Relaxed point defects in BaPtSb (I41md)

Each is one defect in a periodic cell, named by the atoms that it adds and removes. Nearby atoms may have rearranged, and its site needn't be the most stable one. Unless it was free, the lattice is the bulk crystal's, which may come from another functional.

One Ba vacancy (Ba15Pt16Sb16), relaxed in r2SCAN:
47
Lattice="-9.3815 0 0 4.6908 4.6908 15.9012 0 18.7631 31.8025" pbc="T T T"
Pt -4.691 4.691 9.292
Pt 0 4.691 9.32
Ba -7.013 4.691 11.887
Ba -2.368 4.691 11.887
Pt -4.691 7.047 13.256
Pt 0 7.017 13.343
Sb -6.976 6.865 14.626
Sb -2.406 6.865 14.626
Pt -2.324 7.072 17.251
Pt 2.324 7.072 17.251
Sb -7.051 9.382 18.569
Sb -2.33 9.382 18.569
Ba -4.691 7.034 19.828
Ba 0 7.009 19.824
Pt -2.349 9.382 21.237
Pt 2.349 9.382 21.237
Sb -4.691 9.382 22.541
Sb 0 9.382 22.522
Ba -7.03 11.746 23.834
Ba -2.351 11.746 23.834
Pt -4.691 14.072 25.189
Pt 0 14.072 25.165
Sb -4.691 11.744 26.548
Sb 0 11.747 26.502
Ba -2.331 14.072 27.885
Ba 2.331 14.072 27.885
Pt -4.691 16.437 29.244
Pt 0 16.407 29.158
Sb -7.096 16.589 30.527
Sb -2.285 16.589 30.527
Ba -4.691 14.072 31.743
Ba 0 14.072 31.778
Ba -4.691 18.763 31.832
Pt -2.367 16.382 33.152
Pt 2.367 16.382 33.152
Sb -7.135 18.763 34.351
Sb -2.247 18.763 34.351
Ba -4.691 16.445 35.725
Ba 0 16.42 35.729
Pt -2.348 18.763 37.037
Pt 2.348 18.763 37.037
Sb -4.691 18.763 38.386
Sb 0 18.763 38.407
Ba -2.339 21.09 39.735
Ba 2.339 21.09 39.735
Sb -4.691 21.089 42.403
Sb 0 21.091 42.449
